Relaxed structures from a DFT study of B2H6 adsorbed on α-cristobalite SiO2(101) with 4.9 single silanols per nm²

They can include metastable forms and reference structures, such as a clean host or a free molecule. Learned potentials proposed many of the starting structures, and made any amorphous part.

A slab (B2H22O64Si32), relaxed in r2SCAN+rVV10 with the first 40 atoms held:
120
Lattice="12.8567 0 0 -2.0524 12.6918 0 0 0 29" pbc="T T F"
H 7.08 2.814 5
H 3.353 5.987 5
H -0.375 9.16 5
H 8.755 12.333 5
H 1.73 0.184 5.474
H 10.859 3.357 5.474
H 7.132 6.53 5.474
H 3.405 9.703 5.474
O 5.86 1.102 6.332
O 2.133 4.275 6.332
O 11.262 7.448 6.332
O 7.535 10.621 6.332
Si 6.589 2.542 6.355
Si 2.862 5.715 6.355
Si -0.866 8.888 6.355
Si 8.264 12.061 6.355
Si 2.254 0.294 6.843
O 9.267 0.518 6.773
Si 11.383 3.467 6.843
O 5.539 3.691 6.773
Si 7.656 6.64 6.843
O 1.812 6.864 6.773
Si 3.929 9.813 6.843
O 10.941 10.037 6.773
O 0 2.816 6.898
O 9.129 5.989 6.898
O 5.402 9.162 6.898
O 1.675 12.335 6.898
Si 5.232 0.017 7.345
O 2.383 1.84 7.29
Si 1.505 3.19 7.345
O 11.512 5.013 7.29
Si 10.634 6.363 7.345
O 7.785 8.186 7.29
Si 6.907 9.536 7.345
O 4.058 11.358 7.29
O 7.806 2.577 7.414
O 4.078 5.75 7.414
O 0.351 8.923 7.414
O 9.48 12.096 7.414
Si 1.652 8.066 7.85
Si 9.105 1.718 7.853
O 10.407 2.675 7.864
Si 5.378 4.891 7.853
O 6.679 5.849 7.864
O 2.953 9.021 7.863
Si 10.78 11.237 7.851
O -0.776 12.194 7.863
O 5.257 0.666 8.819
O 1.499 3.829 8.829
O 10.65 7.006 8.822
O 6.925 10.181 8.823
O 8.913 1.139 9.349
O 10.595 10.642 9.342
O 5.191 4.316 9.351
O 1.472 7.495 9.351
O 9.181 5.361 10.248
O 5.46 8.538 10.247
O 1.715 11.724 10.227
Si 4.57 0.438 10.255
O 0.033 2.215 10.294
Si 0.838 3.619 10.285
Si 9.97 6.775 10.261
Si 6.251 9.953 10.265
O 3.565 1.657 10.579
O -0.145 4.854 10.63
O 8.957 7.991 10.585
O 5.237 11.165 10.594
Si 9.385 1.357 10.885
Si 5.663 4.534 10.887
Si 1.944 7.739 10.881
Si 11.063 10.878 10.875
O 10.847 0.734 11.139
O 7.132 3.927 11.146
O -0.322 10.271 11.143
O 9.509 2.927 11.241
O 5.78 6.106 11.244
O 3.404 7.114 11.162
O 2.073 9.309 11.231
O -1.674 12.451 11.204
O 5.724 0.449 11.39
Si 12.391 1.123 11.394
O 2.016 3.63 11.394
Si 8.681 4.303 11.379
O 11.125 6.803 11.392
Si 4.958 7.485 11.376
O 7.409 9.972 11.395
Si 1.221 10.674 11.366
Si 3.335 2.763 11.743
Si 8.734 9.109 11.739
Si 4.998 12.286 11.742
O 8.319 0.591 11.833
O 4.605 3.762 11.836
Si -0.388 5.987 11.766
O 0.882 6.988 11.843
O 10.006 10.104 11.827
O 8.917 4.969 12.847
O 5.185 8.15 12.847
O 1.455 11.354 12.829
O -0.262 1.715 12.889
H 0.647 1.786 13.204
O 3.002 2.022 13.154
H 9.803 4.872 13.218
O -0.729 5.339 13.214
H 6.082 8.08 13.204
O 8.384 8.385 13.156
H 2.362 11.315 13.163
O 4.64 11.568 13.16
H 3.346 1.131 13.282
H 8.815 7.546 13.351
H 5.074 10.733 13.366
H -0.01 4.951 13.722
H 2.108 4.768 13.903
H 3.195 6.482 13.995
H 4.908 5.411 14.298
B 2.398 5.664 14.634
B 4.085 6.05 14.869
H 1.568 6.298 15.205
H 3.27 5.217 15.496
H 4.367 6.932 15.612

A slab (B2H22O64Si32), relaxed in r2SCAN+rVV10 with the first 40 atoms held:
120
Lattice="12.8567 0 0 -2.0524 12.6918 0 0 0 29" pbc="T T F"
H 7.08 2.814 5
H 3.353 5.987 5
H -0.375 9.16 5
H 8.755 12.333 5
H 1.73 0.184 5.474
H 10.859 3.357 5.474
H 7.132 6.53 5.474
H 3.405 9.703 5.474
O 5.86 1.102 6.332
O 2.133 4.275 6.332
O 11.262 7.448 6.332
O 7.535 10.621 6.332
Si 6.589 2.542 6.355
Si 2.862 5.715 6.355
Si -0.866 8.888 6.355
Si 8.264 12.061 6.355
Si 2.254 0.294 6.843
O 9.267 0.518 6.773
Si 11.383 3.467 6.843
O 5.539 3.691 6.773
Si 7.656 6.64 6.843
O 1.812 6.864 6.773
Si 3.929 9.813 6.843
O 10.941 10.037 6.773
O 0 2.816 6.898
O 9.129 5.989 6.898
O 5.402 9.162 6.898
O 1.675 12.335 6.898
Si 5.232 0.017 7.345
O 2.383 1.84 7.29
Si 1.505 3.19 7.345
O 11.512 5.013 7.29
Si 10.634 6.363 7.345
O 7.785 8.186 7.29
Si 6.907 9.536 7.345
O 4.058 11.358 7.29
O 7.806 2.577 7.414
O 4.078 5.75 7.414
O 0.351 8.923 7.414
O 9.48 12.096 7.414
Si 9.106 1.72 7.851
O 10.408 2.675 7.864
Si 5.378 4.891 7.852
O 6.679 5.848 7.863
Si 1.649 8.064 7.853
O 2.952 9.019 7.864
Si 10.78 11.238 7.854
O -0.775 12.194 7.864
O 5.249 0.657 8.824
O 1.526 3.834 8.823
O 10.666 7.01 8.819
O 6.908 10.166 8.834
O 5.19 4.306 9.346
O 1.448 7.487 9.348
O 8.917 1.156 9.353
O 10.592 10.672 9.357
O 0.073 2.171 10.24
O 9.176 5.36 10.214
Si 9.976 6.768 10.249
O 1.736 11.692 10.246
Si 4.571 0.419 10.263
Si 0.852 3.592 10.262
O 5.438 8.541 10.285
Si 6.245 9.945 10.287
O 3.554 1.63 10.589
O -0.171 4.798 10.59
O 8.963 7.983 10.567
O 5.259 11.176 10.635
Si 9.392 1.387 10.884
Si 5.656 4.529 10.882
Si 1.918 7.694 10.885
Si 11.06 10.88 10.895
O 10.858 0.77 11.137
O 7.13 3.927 11.142
O 3.384 7.072 11.127
O -0.326 10.275 11.149
O 5.771 6.099 11.236
O 9.518 2.955 11.251
O 2.043 9.261 11.255
O -1.687 12.445 11.28
O 5.727 0.448 11.393
Si 12.404 1.139 11.383
O 2.009 3.619 11.392
Si 8.673 4.325 11.364
O 11.124 6.777 11.389
Si 4.924 7.465 11.392
O 7.415 9.945 11.408
Si 1.225 10.645 11.382
Si 3.33 2.751 11.741
Si -0.408 5.916 11.741
Si 8.743 9.082 11.736
O 8.329 0.628 11.837
O 4.604 3.744 11.829
O 0.858 6.917 11.831
O 10.006 10.088 11.836
Si 5.013 12.314 11.765
O -0.228 1.835 12.841
O 8.908 5.031 12.817
O 1.462 11.32 12.846
O 5.105 8.086 12.88
H 0.672 1.779 13.192
O 2.981 2.026 13.157
H 9.812 4.98 13.158
O -0.764 5.187 13.153
H 8.735 7.408 13.228
H 6.003 8.122 13.231
O 8.448 8.326 13.15
H 2.359 11.25 13.199
O 4.661 11.66 13.209
H 3.383 1.169 13.333
H -0.389 4.313 13.311
H 8.224 11.991 13.512
H 5.276 11.034 13.608
B 8.418 11.669 14.638
H 6.433 10.081 14.707
H 8.453 10.354 14.719
H 7.308 11.826 15.337
H 9.321 12.106 15.275
B 7.329 10.516 15.365
H 7.47 10.156 16.488

A slab (B2H22O64Si32), relaxed in r2SCAN+rVV10 with the first 40 atoms held:
120
Lattice="12.8567 0 0 -2.0524 12.6918 0 0 0 29" pbc="T T F"
H 7.08 2.814 5
H 3.353 5.987 5
H -0.375 9.16 5
H 8.755 12.333 5
H 1.73 0.184 5.474
H 10.859 3.357 5.474
H 7.132 6.53 5.474
H 3.405 9.703 5.474
O 5.86 1.102 6.332
O 2.133 4.275 6.332
O 11.262 7.448 6.332
O 7.535 10.621 6.332
Si 6.589 2.542 6.355
Si 2.862 5.715 6.355
Si -0.866 8.888 6.355
Si 8.264 12.061 6.355
Si 2.254 0.294 6.843
O 9.267 0.518 6.773
Si 11.383 3.467 6.843
O 5.539 3.691 6.773
Si 7.656 6.64 6.843
O 1.812 6.864 6.773
Si 3.929 9.813 6.843
O 10.941 10.037 6.773
O 0 2.816 6.898
O 9.129 5.989 6.898
O 5.402 9.162 6.898
O 1.675 12.335 6.898
Si 5.232 0.017 7.345
O 2.383 1.84 7.29
Si 1.505 3.19 7.345
O 11.512 5.013 7.29
Si 10.634 6.363 7.345
O 7.785 8.186 7.29
Si 6.907 9.536 7.345
O 4.058 11.358 7.29
O 7.806 2.577 7.414
O 4.078 5.75 7.414
O 0.351 8.923 7.414
O 9.48 12.096 7.414
Si 1.652 8.066 7.849
Si 9.105 1.718 7.853
O 10.407 2.675 7.864
Si 5.378 4.891 7.853
O 6.679 5.849 7.864
O 2.953 9.022 7.863
Si 10.78 11.237 7.852
O -0.776 12.194 7.863
O 5.257 0.666 8.819
O 1.497 3.828 8.829
O 10.651 7.004 8.823
O 6.927 10.182 8.822
O 8.912 1.141 9.35
O 10.595 10.643 9.343
O 5.19 4.317 9.351
O 1.473 7.495 9.351
O 9.18 5.359 10.25
O 5.462 8.538 10.246
O 1.714 11.724 10.227
Si 4.57 0.438 10.255
O 0.034 2.213 10.296
Si 0.837 3.619 10.286
Si 9.97 6.773 10.263
Si 6.252 9.953 10.264
O 3.565 1.657 10.579
O -0.147 4.853 10.631
O 8.959 7.99 10.586
O 5.237 11.165 10.592
Si 9.384 1.357 10.886
Si 5.661 4.535 10.887
Si 1.945 7.739 10.88
Si 11.063 10.878 10.877
O 10.846 0.734 11.14
O 7.13 3.926 11.145
O -0.322 10.272 11.145
O 9.507 2.926 11.245
O 5.781 6.106 11.244
O 3.405 7.115 11.16
O 2.074 9.309 11.23
O -1.675 12.45 11.209
O 5.723 0.447 11.39
Si 12.39 1.123 11.396
O 2.016 3.631 11.394
Si 8.678 4.303 11.38
O 11.125 6.799 11.395
Si 4.959 7.485 11.376
O 7.409 9.971 11.395
Si 1.221 10.674 11.366
Si 3.334 2.763 11.743
Si 8.734 9.108 11.74
Si 4.998 12.284 11.742
O 8.317 0.59 11.834
O 4.603 3.762 11.836
Si -0.386 5.986 11.768
O 0.884 6.988 11.842
O 10.006 10.103 11.828
O 8.909 4.971 12.848
O 5.183 8.151 12.848
O 1.458 11.353 12.83
O -0.267 1.716 12.891
H 0.641 1.794 13.208
O 3.002 2.023 13.154
H 9.792 4.869 13.226
O -0.718 5.34 13.219
H 6.082 8.092 13.202
O 8.384 8.383 13.156
H 2.366 11.314 13.162
O 4.639 11.561 13.157
H 3.346 1.133 13.283
H 8.81 7.54 13.346
H 5.069 10.724 13.357
H 0.011 4.974 13.73
H 2.117 4.77 13.9
H 3.192 6.493 14.008
H 4.918 5.425 14.28
B 2.408 5.658 14.641
B 4.097 6.051 14.865
H 1.578 6.273 15.229
H 3.292 5.203 15.488
H 4.38 6.926 15.617
